Relaxed surfaces of AlF3 (P-1)

Miller indices refer to the conventional cell with roughly a = 4.8 Å, b = 5.0 Å, c = 29.0 Å, alpha = 88.6°, beta = 86.5°, gamma = 90.5°. A slab's termination, or an adsorbate's site, needn't be the most stable one. Unless it was free, the lattice is the bulk crystal's, which may come from another functional.

A (01-1) slab (48 Al and 144 F atoms), relaxed in r2SCAN with the first 112 atoms held:
192
Lattice="4.8242 0 0 -1.7477 29.556 0 0 0 31.1908" pbc="T T F"
F 3.344 1.995 11.394
Al -0.01 9.389 11.418
Al 0.586 21.206 11.401
F -0.629 11.094 11.537
F 0.135 22.939 11.627
F 0.928 2.551 11.949
F 1.395 5.403 11.887
F 1.937 17.13 11.894
Al 0.592 24.664 11.898
F 1.047 26.389 12.167
F 3.802 5.983 12.442
F 3.406 8.886 12.418
F 3.885 13.342 12.401
F -0.46 17.799 12.384
F -0.857 20.702 12.36
Al 0.599 28.12 12.401
F 1.899 0.296 12.635
Al 2.353 2.021 12.903
F 1.009 9.554 12.908
F 1.551 21.282 12.914
F 2.017 24.134 12.853
F 2.811 3.746 13.174
F 3.575 15.591 13.265
Al 2.36 5.479 13.401
Al 2.955 17.295 13.383
F -0.399 24.69 13.407
F -0.844 27.616 13.359
F 1.888 7.214 13.603
F 1.282 14.058 13.594
F 2.481 19.02 13.57
F 3.778 1.489 13.856
Al 2.395 8.926 13.899
Al -0.348 14.188 13.867
Al 2.972 20.735 13.865
F 1.564 28.171 13.914
F 3.434 22.455 14.136
F 3.003 10.582 14.31
F 1.362 2.047 14.412
F 0.92 4.975 14.363
F 1.546 16.773 14.366
Al 2.983 24.187 14.366
F 2.534 25.917 14.6
F -0.429 20.193 14.82
F 3.33 5.534 14.915
F 3.783 8.267 14.853
F 3.863 12.864 14.868
F -0.881 17.461 14.882
Al 2.989 27.642 14.868
F -1.38 29.367 15.136
F 1.54 23.68 15.324
Al -0.081 1.541 15.369
F 1.355 8.955 15.369
F -0.101 15.145 15.425
F 1.982 20.753 15.372
F 4.292 3.273 15.599
Al 0.507 16.802 15.837
F -0.41 27.113 15.821
Al -0.07 4.993 15.871
Al 3.25 11.54 15.869
F -0.876 24.239 15.88
F 1.62 11.67 16.141
F 1.014 18.514 16.133
F 0.421 6.708 16.165
F 3.3 1.038 16.328
Al 0.542 20.249 16.334
Al -0.053 8.432 16.352
F 1.998 27.668 16.377
F 4.151 10.137 16.47
F 0.091 21.982 16.561
F 1.351 4.446 16.821
F 1.893 16.173 16.828
Al 0.548 23.706 16.832
F 0.885 1.594 16.883
F 1.003 25.432 17.101
F 3.841 12.385 17.335
F -0.504 16.842 17.318
F -0.9 19.745 17.293
Al 0.555 27.163 17.335
F 3.758 5.026 17.376
F 3.362 7.929 17.352
F 0.107 28.895 17.569
Al 2.31 1.064 17.837
F 0.965 8.597 17.842
F 1.507 20.325 17.848
F 1.973 23.177 17.786
F 2.767 2.789 18.108
F 3.531 14.633 18.199
Al 2.316 4.522 18.335
Al 2.911 16.338 18.317
F -0.442 23.733 18.341
F -0.888 26.659 18.293
F 1.844 6.257 18.537
F 1.238 13.101 18.528
F 2.437 18.063 18.504
F 3.734 0.532 18.79
Al 2.351 7.969 18.833
Al -0.392 13.231 18.801
Al 2.928 19.778 18.798
F 1.52 27.214 18.848
F 3.39 21.498 19.07
F 2.959 9.625 19.244
F 1.318 1.09 19.345
F 0.876 4.018 19.297
F 1.503 15.816 19.3
Al 2.939 23.23 19.3
F 2.49 24.96 19.534
F 3.287 4.577 19.849
F 3.739 7.31 19.787
F 3.819 11.907 19.802
F -0.925 16.504 19.816
F -0.473 19.236 19.754
Al 2.945 26.685 19.802
F 3.548 18.184 7.039
F 2.147 22.071 7.631
F 0.499 14.937 8.134
F -1.045 25.515 8.083
Al 2.961 18.067 8.559
F 2.18 28.99 8.614
F 3.22 16.264 8.721
F 2.649 19.87 8.734
Al 2.963 21.634 8.991
F 0.731 2.863 9.057
Al -0.616 14.917 9.347
F 1.407 17.766 9.338
F -1.38 23.358 9.336
Al 3.047 25.115 9.498
F 4.022 6.41 9.598
F 0.262 9.567 9.808
F -0.175 13.129 9.77
F -0.342 21.162 9.823
F 2.564 26.832 9.83
F -0.884 18.264 10.013
Al 2.963 28.583 10.001
F 0.382 0.733 10.316
F 2.814 14.311 10.293
F 1.532 24.634 10.327
Al -0.014 2.491 10.474
F 2.013 21.682 10.474
F 0.098 15.956 10.631
F 4.334 4.207 10.765
F 1.935 11.888 10.799
F -0.339 28.086 10.825
Al 3.427 12.582 10.904
Al 0.551 17.71 10.918
Al -0.056 5.961 10.989
F -0.817 25.205 10.977
F 1.021 19.452 11.19
F 0.504 7.642 11.365
F 2.019 28.652 11.491
F -1.391 28.409 20.046
F 1.526 22.685 20.217
Al 4.728 0.576 20.293
F 1.336 7.932 20.342
F -0.194 14.223 20.311
F 1.996 19.8 20.376
F 4.267 2.318 20.549
Al 0.468 15.848 20.727
F -0.467 26.118 20.712
Al -0.128 4.06 20.795
F 1.437 10.566 20.948
Al 3.104 10.696 20.896
F 1.003 17.592 20.934
F -0.948 23.269 20.881
F 3.315 0.008 21.211
F 0.342 5.764 21.152
Al -0.131 7.569 21.239
Al 0.493 19.28 21.222
F 4.004 9.149 21.448
F 0.083 21.049 21.368
F 2.015 26.718 21.377
Al 0.562 22.736 21.694
F 1.273 3.514 21.762
F 1.013 24.493 21.839
F 0.833 0.613 21.878
F 0.986 15.429 22.219
Al 0.505 26.169 22.181
F 3.317 6.931 22.299
F 3.544 11.451 22.299
F 0.071 27.929 22.337
F 3.733 4.06 22.394
F -0.259 18.932 22.641
Al 2.336 0.044 22.674
F 2.801 1.803 22.828
F 0.818 7.635 22.837
F 1.247 22.38 23.144
Al 2.264 3.443 23.195
F 1.891 5.243 23.597
Al 2.19 6.931 23.578
F -0.207 25.795 23.611
F 1.269 29.236 24.122
F 1.48 3.03 24.58
F 2.732 7.517 24.981

A (01-1) slab (80 Al and 240 F atoms), relaxed in r2SCAN with the first 113 atoms held:
320
Lattice="4.8242 0 0 -1.7477 29.556 0 0 0 41.0586" pbc="T T F"
F 3.3 1.038 16.328
Al 0.542 20.249 16.334
Al -0.053 8.432 16.352
F 1.998 27.668 16.377
F 4.151 10.137 16.47
F 0.091 21.982 16.561
F 1.351 4.446 16.821
F 1.893 16.173 16.828
Al 0.548 23.706 16.832
F 0.885 1.594 16.883
F 1.003 25.432 17.101
F 3.841 12.385 17.335
F -0.504 16.842 17.318
F -0.9 19.745 17.293
Al 0.555 27.163 17.335
F 3.758 5.026 17.376
F 3.362 7.929 17.352
F 0.107 28.895 17.569
Al 2.31 1.064 17.837
F 0.965 8.597 17.842
F 1.507 20.325 17.848
F 1.973 23.177 17.786
F 2.767 2.789 18.108
F 3.531 14.633 18.199
Al 2.316 4.522 18.335
Al 2.911 16.338 18.317
F -0.442 23.733 18.341
F -0.888 26.659 18.293
F 1.844 6.257 18.537
F 1.238 13.101 18.528
F 2.437 18.063 18.504
F 3.734 0.532 18.79
Al 2.351 7.969 18.833
Al -0.392 13.231 18.801
Al 2.928 19.778 18.798
F 1.52 27.214 18.848
F 3.39 21.498 19.07
F 2.959 9.625 19.244
F 1.318 1.09 19.345
F 0.876 4.018 19.297
F 1.503 15.816 19.3
Al 2.939 23.23 19.3
F 2.49 24.96 19.534
F 3.287 4.577 19.849
F 3.739 7.31 19.787
F 3.819 11.907 19.802
F -0.925 16.504 19.816
F -0.473 19.236 19.754
Al 2.945 26.685 19.802
F -1.424 28.41 20.07
Al 4.7 0.584 20.303
F 1.312 7.998 20.303
F 1.938 19.796 20.306
F 1.496 22.723 20.258
F -0.145 14.188 20.359
F 4.248 2.316 20.533
Al -0.114 4.036 20.805
Al 3.206 10.583 20.803
Al 0.463 15.845 20.77
F -0.92 23.282 20.814
F -0.454 26.156 20.755
F 0.377 5.751 21.099
F 1.576 10.713 21.075
F 0.97 17.557 21.067
F 3.257 0.081 21.262
Al -0.097 7.475 21.286
Al 0.498 19.292 21.268
F 1.955 26.711 21.311
F 4.107 9.18 21.404
F 0.047 21.025 21.495
F 0.841 0.637 21.817
F 1.307 3.489 21.755
F 1.849 15.216 21.762
Al 0.504 22.749 21.766
F 0.959 24.475 22.034
F -0.944 18.788 22.227
F 3.714 4.069 22.31
F 3.318 6.972 22.286
F 3.797 11.428 22.269
F -0.548 15.885 22.252
Al 0.511 26.206 22.269
F 0.063 27.938 22.503
F 1.929 22.22 22.72
Al 2.266 0.107 22.771
F 0.921 7.64 22.775
F 1.463 19.368 22.782
F 2.723 1.832 23.042
F 3.487 13.676 23.133
F -0.932 25.702 23.227
Al 2.272 3.565 23.269
Al 2.867 15.381 23.251
F -0.486 22.776 23.275
F 2.393 17.106 23.438
F 1.801 5.3 23.471
F 1.194 12.144 23.462
Al -0.436 12.274 23.735
Al 2.884 18.821 23.732
F 1.943 29.131 23.723
Al 2.307 7.012 23.767
F 1.477 26.257 23.782
F 3.347 20.541 24.004
F 0.832 3.061 24.231
F 2.916 8.668 24.178
F 1.459 14.859 24.234
Al 2.895 22.273 24.234
F 1.274 0.133 24.279
F 2.447 24.003 24.468
F 3.696 6.353 24.721
F 3.775 10.95 24.736
F 3.855 15.547 24.75
F -0.516 18.279 24.688
Al 2.902 25.728 24.736
F 3.243 3.62 24.783
F 3.631 18.125 7.153
F 2.099 22.017 7.649
F 0.477 14.835 8.123
F -1.031 25.502 8.098
F 2.154 29.018 8.625
Al 2.988 18.036 8.652
F 2.644 19.834 8.78
F 3.272 16.242 8.875
Al 2.925 21.613 9.012
F 0.762 2.916 9.125
F 3.401 23.343 9.336
Al -0.511 14.887 9.43
F 1.406 17.74 9.384
Al 3.038 25.115 9.503
F 3.88 6.456 9.708
F -0.067 9.655 9.812
F -0.369 21.152 9.834
F 2.559 26.841 9.826
Al 2.927 28.607 10.015
F 2.904 14.069 10.132
F -0.883 18.263 10.124
F 0.196 13.304 10.178
F 1.513 24.641 10.316
F 0.35 0.762 10.354
Al -0.013 2.532 10.522
F 1.977 21.66 10.495
F 2.357 11.552 10.655
F 0.146 15.953 10.718
F 4.333 4.251 10.833
F -0.371 28.11 10.819
Al -0.085 6.013 11.035
Al 3.655 12.523 10.972
Al 0.578 17.707 10.986
F -0.832 25.184 10.984
F 1.013 19.447 11.23
F 3.281 2.041 11.326
F 0.545 7.697 11.33
Al 0.04 9.444 11.437
Al 0.533 21.184 11.413
F 1.975 28.656 11.498
F 0.129 22.928 11.648
F -0.221 11.218 11.739
F 1.431 5.453 11.826
F 2.038 17.177 11.889
Al 0.597 24.656 11.895
F 0.936 2.588 12.009
F 1.01 26.394 12.164
F -0.918 20.698 12.339
F 3.434 8.954 12.376
Al 0.539 28.126 12.399
F 3.788 6.064 12.521
F 3.642 13.354 12.519
F -0.377 17.761 12.504
F 1.878 0.31 12.659
F 2.039 24.147 12.823
Al 2.365 2.037 12.905
F 1.113 9.568 12.869
F 1.497 21.257 12.944
F 2.811 3.767 13.182
F 3.519 15.6 13.33
F -0.906 27.62 13.325
Al 2.337 5.498 13.401
F 1.167 14.043 13.437
Al 2.97 17.311 13.43
F -0.38 24.68 13.423
F 1.888 7.229 13.628
F 2.485 19.024 13.593
F 3.803 1.504 13.827
Al 2.431 8.936 13.884
Al -0.414 14.19 13.9
Al 2.949 20.742 13.871
F 1.509 28.151 13.93
F 3.418 22.456 14.123
F 0.889 4.984 14.339
F 3.024 10.594 14.326
F 1.387 2.048 14.434
F 1.525 16.793 14.363
Al 2.986 24.19 14.361
F 2.531 25.914 14.596
F 3.806 8.271 14.837
F -0.432 20.204 14.815
F 3.3 5.526 14.937
F 3.844 12.884 14.926
F -0.908 17.464 14.945
Al 2.963 27.645 14.86
F -1.398 29.367 15.119
F 1.539 23.683 15.317
Al -0.075 1.547 15.364
F 1.364 8.963 15.363
F -0.063 15.14 15.429
F 1.984 20.759 15.388
F 4.293 3.271 15.596
Al 0.511 16.808 15.848
F -0.419 27.121 15.814
Al -0.079 4.997 15.867
Al 3.237 11.528 15.883
F -0.88 24.233 15.881
F 1.608 11.673 16.15
F 1.019 18.519 16.135
F 0.418 6.707 16.163
F -1.469 27.455 25.009
F 1.264 7.029 25.241
F 1.89 18.842 25.245
F 1.453 21.769 25.181
Al 2.916 29.188 25.236
F -0.193 13.236 25.292
F 4.209 1.359 25.476
Al -0.161 3.091 25.739
Al 3.134 9.633 25.735
Al 0.416 14.883 25.711
F -0.488 25.213 25.686
F -0.954 22.322 25.755
F 0.327 4.791 26.039
F 1.495 9.74 25.961
F 0.926 16.603 25.998
Al -0.16 6.532 26.219
Al 0.445 18.324 26.204
F 1.474 28.689 26.197
F 4.035 8.218 26.341
F 1.919 25.755 26.255
F 0.014 20.069 26.437
F 1.253 2.521 26.697
F 1.8 14.268 26.693
Al 0.488 21.782 26.696
F -0.939 29.224 26.765
F 0.928 23.519 26.965
F -1.025 17.826 27.122
F 3.238 5.983 27.18
F 3.706 10.485 27.166
F -0.588 14.953 27.205
Al 0.472 25.241 27.201
F 3.667 3.101 27.264
F 0.051 26.982 27.464
F 1.945 21.27 27.622
F 0.834 6.668 27.72
F 1.386 18.406 27.741
Al 0.504 28.71 27.706
F 2.67 0.884 28.002
F 3.446 12.737 27.992
F -0.991 24.738 28.126
Al 2.211 2.623 28.204
Al 2.822 14.405 28.186
F -0.461 21.814 28.238
F 1.734 4.337 28.406
F 1.086 11.176 28.354
F 2.316 16.131 28.36
Al 2.82 17.838 28.649
F 1.961 28.202 28.643
Al 2.25 6.087 28.671
Al -0.54 11.302 28.666
F 1.417 25.277 28.746
F 3.344 19.559 28.892
F 2.885 7.672 29.078
Al 2.916 21.284 29.15
F 0.766 2.115 29.192
F 1.448 13.804 29.168
F -0.448 28.727 29.258
F 2.426 23.014 29.383
F -0.567 17.269 29.527
F 3.64 5.33 29.592
F 3.58 9.994 29.579
F 3.759 14.592 29.742
Al 2.863 24.739 29.65
F 3.15 2.636 29.774
F -1.467 26.468 29.898
F 1.485 20.729 30.051
F 1.23 6.021 30.185
F -0.34 12.293 30.155
F 1.909 17.862 30.227
Al 2.929 28.2 30.159
F 4.197 0.38 30.438
F -0.53 24.176 30.545
Al 0.368 13.915 30.571
Al 4.591 2.126 30.68
Al 2.995 8.76 30.732
F 0.94 15.646 30.746
F -0.997 21.314 30.736
F 1.329 8.639 30.766
F 0.241 3.837 31.022
Al 0.377 17.323 31.018
Al -0.249 5.618 31.059
F 1.498 27.632 31.058
F 0.002 19.089 31.198
F 1.954 24.756 31.239
F 3.881 7.208 31.264
Al 0.522 20.774 31.527
F 1.165 1.587 31.668
F 0.95 22.533 31.693
F -0.991 28.205 31.755
Al 0.431 24.214 32.022
F 3.181 4.999 32.109
F 3.482 9.54 32.1
F 0.859 13.485 32.068
F 0.017 25.976 32.195
F 3.643 2.132 32.292
F -0.485 16.931 32.364
Al 0.53 27.651 32.525
F 0.686 5.716 32.669
F 0.945 29.422 32.696
F 1.245 20.386 32.949
Al 2.18 1.512 33.083
Al 2.064 5.008 33.4
F -0.318 23.826 33.432
F 1.769 3.324 33.455
F 1.254 27.286 33.953
F 1.505 1.127 34.529
F 2.625 5.634 34.78

A (100) slab (48 Al and 144 F atoms), relaxed in r2SCAN with the first 103 atoms held:
192
Lattice="5.026 0 0 0.5866 29.0708 0 0 0 30.1313" pbc="T T F"
F 2.941 27.749 11.311
Al 2.615 3.93 11.429
F 1.267 14.043 11.526
F 2.913 9.179 11.573
Al 2.45 0.447 11.651
F 2.574 20.786 11.728
F 4.219 15.922 11.775
Al 2.871 26.036 11.872
F 2.546 2.216 11.991
F 1.506 11.253 11.966
Al 2.702 22.553 12.092
F 4.248 7.11 12.207
F 4.034 11.395 12.327
Al 2.534 19.084 12.341
F 1.131 4.302 12.387
F 2.806 24.323 12.435
F 3.918 0.17 12.648
F 1.732 7.189 12.656
F 3.64 4.355 12.84
F 1.387 26.409 12.828
F 0.288 9.26 13.015
F 1.401 0.223 13.101
F 2.617 17.42 13.054
F 4.169 22.272 13.095
F 1.079 19.466 13.317
F 3.896 26.465 13.281
Al 0.429 11.014 13.383
Al 3.962 16.202 13.388
F 5.011 2.309 13.497
F 1.652 22.331 13.542
Al 0.247 7.554 13.613
F 3.584 19.634 13.707
Al 0.082 4.077 13.837
F 0.632 12.746 13.899
F 5.263 24.418 13.935
Al 4.942 0.596 14.058
F 2.722 15.132 14.058
F 5.235 15.132 14.058
F 0.182 5.845 14.181
F 4.812 17.518 14.217
Al 5.363 26.186 14.279
F 1.86 10.629 14.409
Al 5.198 22.709 14.503
F 3.793 7.933 14.574
F 5.459 27.954 14.619
Al 1.482 14.061 14.728
Al 5.016 19.249 14.733
F 1.549 3.798 14.835
F 4.366 10.797 14.799
F 3.457 0.969 15.015
F 1.276 7.991 15.021
F 2.828 12.844 15.062
F 5.156 21.004 15.101
F 4.058 3.854 15.288
F 1.805 25.908 15.276
F 0.94 1.022 15.468
F 3.713 23.074 15.46
F 2.639 5.94 15.681
F 4.314 25.961 15.729
Al 2.911 11.179 15.775
F 1.411 18.868 15.789
F 1.197 23.153 15.909
Al 2.743 7.71 16.024
F 3.939 19.01 16.15
F 2.899 28.047 16.125
Al 2.573 4.228 16.244
F 1.225 14.342 16.341
F 2.871 9.477 16.388
Al 2.408 0.745 16.465
F 2.532 21.084 16.543
F 4.177 16.22 16.59
Al 2.83 26.334 16.687
F 2.504 2.514 16.805
F 1.464 11.551 16.781
Al 2.66 22.852 16.907
F 4.206 7.408 17.022
F 3.992 11.693 17.142
F 1.089 4.6 17.202
Al 2.492 19.382 17.155
F 2.764 24.621 17.25
F 3.876 0.468 17.462
F 1.69 7.488 17.471
F 1.345 26.707 17.643
F 3.598 4.654 17.655
F 0.246 9.558 17.83
F 1.359 0.521 17.916
F 2.575 17.718 17.869
F 4.127 22.57 17.91
F 1.037 19.764 18.132
F 3.854 26.763 18.096
Al 0.387 11.312 18.198
Al 3.921 16.5 18.203
F 4.97 2.607 18.312
Al 0.205 7.852 18.428
F 1.61 22.629 18.357
F 3.543 19.933 18.522
Al 5.066 4.375 18.652
F 0.59 13.044 18.713
F 5.221 24.716 18.75
Al 4.9 0.894 18.873
F 2.68 15.43 18.873
F 5.193 15.43 18.873
F 0.14 6.143 18.996
F 4.118 15.971 7.048
F 1.374 10.944 7.075
F 1.149 6.614 7.598
F 4.284 4.136 7.7
F 3.944 11.463 7.977
F 1.317 28.772 7.993
F 5.188 8.933 8.232
F 4.543 26.323 8.155
Al 0.394 10.785 8.393
F 0.971 18.925 8.527
F 1.222 21.98 8.476
Al 4.321 15.803 8.64
F 5.059 2.022 8.793
Al 0.306 7.307 8.83
Al 5.085 3.845 9.101
F 0.831 12.672 9.093
F 0.755 15.177 9.236
F 5.26 24.165 9.218
Al 5.007 0.324 9.314
F 3.106 14.836 9.373
F 4.263 17.367 9.409
Al 5.336 25.957 9.544
F 0.169 5.554 9.599
F 1.884 10.401 9.581
F 3.762 7.539 9.677
Al 5.262 22.45 9.706
Al 5.126 18.9 9.925
F 1.62 3.541 9.954
Al 1.78 13.739 9.972
F 3.438 0.627 10.129
F 4.528 10.448 10.115
F 4.894 20.669 10.11
F 5.473 27.685 10.057
F 1.315 7.712 10.226
F 3.044 12.598 10.396
F 1.871 25.653 10.386
F 4.073 3.497 10.522
F 3.708 22.758 10.581
F 0.992 0.747 10.699
Al 2.998 10.856 10.843
F 2.677 5.635 10.92
F 1.433 18.533 11.036
F 4.329 25.632 10.962
F 1.216 22.794 11.131
Al 2.79 7.439 11.165
F 3.967 18.765 11.318
F 4.747 17.758 19.067
Al 5.311 26.47 19.077
F 1.807 10.892 19.314
Al 5.182 22.979 19.33
F 5.403 28.267 19.418
F 3.797 8.318 19.46
Al 1.407 14.41 19.482
Al 4.937 19.552 19.597
F 1.476 4.057 19.676
F 4.387 11.069 19.702
F 2.897 13.229 19.729
F 3.452 1.366 19.816
F 1.2 8.25 19.931
F 5.145 21.303 19.889
F 2.724 6.092 20.132
F 1.736 26.183 20.067
F 4.118 4.126 20.224
F 3.78 23.462 20.325
F 0.873 1.273 20.373
Al 2.925 11.675 20.385
F 1.348 19.078 20.526
Al 2.678 7.695 20.632
F 4.347 26.32 20.624
F 2.893 28.305 20.613
F 1.182 23.402 20.785
F 3.827 19.261 20.915
Al 2.561 4.327 21.006
F 1.021 14.199 21.068
F 2.784 21.409 21.15
Al 2.43 0.894 21.175
Al 2.78 26.594 21.41
F 2.4 2.73 21.626
Al 2.68 23.108 21.686
F 2.676 11.237 21.915
Al 2.268 19.82 21.907
F 2.755 24.939 21.993
F 3.055 8.257 22.094
F 2.13 5.243 22.308
F 3.297 0.605 22.539
F 0.938 20.656 22.518
F 2.104 27.316 22.728
F 2.657 18.682 23.036
F 3.035 22.806 23.256

A (1-11) slab (48 Al and 144 F atoms), relaxed in r2SCAN with the first 75 atoms held:
192
Lattice="6.9363 0 0 -1.6538 29.1326 0 0 0 25.9818" pbc="T T F"
F 5.148 21.379 10.848
F 1.056 22.002 10.879
F 1.799 24.864 11.04
F 4.637 25.49 11.071
F -1.554 28.349 11.234
F 4.16 14.096 11.25
F 1.284 28.975 11.266
F 3.683 2.703 11.429
F 6.522 3.328 11.461
F 0.329 6.191 11.621
F 3.173 6.813 11.653
F 3.863 9.657 11.798
F -0.138 10.287 11.833
Al 2.827 15.161 11.8
F 4.07 16.412 11.975
F -0.495 13.09 12.059
F -0.55 17.652 12.144
F 0.873 19.822 12.199
F 3.033 21.221 12.261
Al 1.197 18.057 12.433
Al 4.648 18.074 12.431
F 4.494 23.308 12.386
F -0.321 24.712 12.45
Al 1.294 21.534 12.604
Al 4.768 21.54 12.605
F 1.147 26.791 12.58
F 3.263 28.197 12.644
F 1.68 16.325 12.658
F 2.924 18.496 12.747
F 6.384 1.144 12.774
F 1.563 2.548 12.838
F 5.08 19.774 12.829
Al 1.413 25.02 12.796
Al 4.88 25.021 12.797
F 3.026 4.63 12.969
F 5.146 6.012 13.031
F 2.355 13.939 12.991
F -0.437 21.867 12.95
F 1.683 23.249 13.012
Al 1.528 28.506 12.991
Al 4.996 28.506 12.991
F 3.146 25.331 13.143
Al 3.296 2.859 13.185
Al 6.765 2.857 13.185
F -0.371 8.105 13.153
F 1.785 9.383 13.235
F 5.262 26.735 13.208
F 3.029 11.554 13.324
F -0.207 28.814 13.338
F 3.563 1.088 13.402
Al -0.059 6.338 13.377
Al 3.415 6.345 13.377
F 5.03 3.167 13.532
Al 3.512 9.822 13.549
F 0.215 4.571 13.596
Al 0.061 9.805 13.551
F 1.677 6.658 13.721
F 3.836 8.057 13.783
F 5.259 10.226 13.838
F 5.204 14.789 13.923
F 0.64 11.467 14.007
F 4.847 17.592 14.149
Al 1.882 12.718 14.181
F 0.846 18.221 14.184
F 1.537 21.065 14.329
F 4.38 21.688 14.361
F 5.124 24.55 14.521
F 1.026 25.176 14.553
F 0.549 13.783 14.732
F 1.771 28.036 14.716
F 4.609 28.662 14.747
F 0.072 2.389 14.91
F 2.91 3.015 14.942
F 3.653 5.877 15.103
F 6.497 6.5 15.134
F -0.79 15.224 6.871
F 4.566 22.242 7.415
F 1.298 25.737 7.564
F 6.537 0.085 7.748
F 3.177 3.562 7.916
F 1.475 13.983 8.031
F -0.223 7.005 8.099
Al 0.151 14.917 8.174
F 0.591 9.939 8.287
F 3.591 10.744 8.356
F 0.883 16.62 8.399
F 3.002 18.07 8.451
F 4.569 20.01 8.622
F -0.259 21.525 8.728
F 1.316 23.484 8.785
F 5.078 16.698 8.87
F -0.379 18.689 8.873
F 1.643 20.033 8.891
F 3.379 24.993 8.903
Al 1.317 18.208 8.954
Al 4.747 18.309 9.002
Al 4.885 21.806 8.998
F 4.906 26.979 9.005
Al 1.592 25.301 9.147
F 0.033 28.481 9.102
F 3.207 1.339 9.199
Al 1.401 21.802 9.211
F 5.265 2.836 9.295
Al 5.179 28.794 9.33
F -0.16 4.834 9.414
Al 5.028 25.288 9.419
Al 3.477 3.168 9.502
F 1.905 6.295 9.473
F 6.092 14.301 9.512
F 3.125 21.931 9.461
F 5.274 23.534 9.473
F 3.337 8.338 9.551
F -0.174 25.458 9.587
Al 1.685 28.783 9.607
Al 0.118 6.705 9.687
F 1.955 27.028 9.653
F 0.253 1.389 9.84
Al -0.018 3.155 9.791
F -0.264 11.881 9.843
F 3.417 28.965 9.789
F 5.422 9.665 9.86
Al 0.243 10.095 9.891
Al 3.694 10.159 9.896
F 1.719 3.317 9.979
F 3.831 4.881 10.023
Al 3.544 6.666 9.957
F 5.273 6.828 10.172
F 0.531 8.304 10.344
F 1.971 10.454 10.424
F 1.909 15.227 10.42
F 4.269 11.809 10.6
F 1.525 17.983 10.642
Al 5.55 12.987 10.654
F 4.459 18.559 10.693
Al -0.747 14.991 15.206
F 0.556 16.085 15.309
F 0.222 9.434 15.359
F 3.157 9.888 15.358
F 2.781 17.417 15.54
F 2.66 12.571 15.669
F 4.18 19.568 15.651
F -0.562 21.03 15.828
F 0.851 22.998 15.946
Al 1.061 17.763 16.027
Al 4.499 17.803 16.037
Al 1.164 21.225 16.001
F 2.984 24.539 16.013
F -0.685 18.192 16.116
F 4.424 26.482 16.133
F 5.089 15.929 16.166
Al 4.72 24.716 16.175
F -0.372 28.02 16.202
F 2.719 0.833 16.322
Al 4.585 21.195 16.258
F 4.869 2.394 16.408
F 5.568 13.421 16.395
F 1.394 19.546 16.433
Al 1.361 28.2 16.362
Al 6.605 2.545 16.55
F 6.333 4.32 16.495
F 1.575 5.958 16.535
F 2.797 21.602 16.497
Al 1.217 24.703 16.452
F 4.881 23.043 16.573
Al 4.795 28.189 16.63
F -0.57 25.061 16.68
Al 3.094 2.53 16.811
Al 3.301 6.017 16.757
F 1.51 26.528 16.789
Al -0.201 6.003 16.949
F 3.005 28.544 16.874
F 6.745 0.879 16.986
Al -0.061 9.497 17.022
Al 3.334 9.585 17.003
F 1.311 2.899 17.069
F 5.08 9.2 17.07
F 3.391 4.373 17.215
F 4.95 6.38 17.233
F 3.029 7.844 17.161
F 0.139 7.854 17.415
F 1.652 9.879 17.53
F -0.49 11.159 17.473
F 1.154 17.088 17.549
F 3.849 11.2 17.598
Al 5.157 12.417 17.664
F 4.169 17.817 17.662
F 4.886 20.86 17.857
F 1.496 24.309 18.048
F 5.073 27.79 18.226
F 3.369 2.143 18.412
F 0.097 5.633 18.554
F 5.17 12.896 19.205
